Relaxed crystal structures

RbEu2Ta3O10 (P4/mmm), relaxed in r2SCAN:
{"group": "P4/mmm", "cell": {"a": 3.929, "c": 15.219}, "sites": [["Rb", "1a", 0, 0, 0], ["Eu", "2g", 0, 0, 0.3544], ["Ta", "1d", 0.5, 0.5, 0.5], ["Ta", "2h", 0.5, 0.5, 0.2165], ["O", "2e", 0, 0.5, 0.5], ["O", "2h", 0.5, 0.5, 0.1], ["O", "2h", 0.5, 0.5, 0.3709], ["O", "4i", 0, 0.5, 0.2439]]}

EuB4O7 (C2), relaxed in r2SCAN:
{"group": "C2", "cell": {"a": 11.711, "b": 4.244, "c": 4.435, "beta": 112.92}, "sites": [["Eu", "2b", 0, 0.34, 0.5], ["B", "4c", 0.8784, 0.857, 0.8058], ["B", "4c", 0.7468, 0.8324, 0.1714], ["O", "4c", 0.8542, 0.7877, 0.465], ["O", "4c", 0.867, 0.1897, 0.8575], ["O", "4c", 0.7211, 0.1879, 0.1013], ["O", "2a", 0, 0.7367, 0]]}

EuB2O3F2 (P-3), relaxed in r2SCAN:
{"group": "P-3", "cell": {"a": 4.394, "c": 10.539}, "sites": [["Eu", "2d", "1/3", "2/3", 0.3511], ["B", "2c", 0, 0, 0.1652], ["B", "2d", "2/3", "1/3", 0.1354], ["F", "2c", 0, 0, 0.3216], ["F", "2d", "2/3", "1/3", 0.4185], ["O", "6g", 0.7076, 0.6633, 0.1398]]}
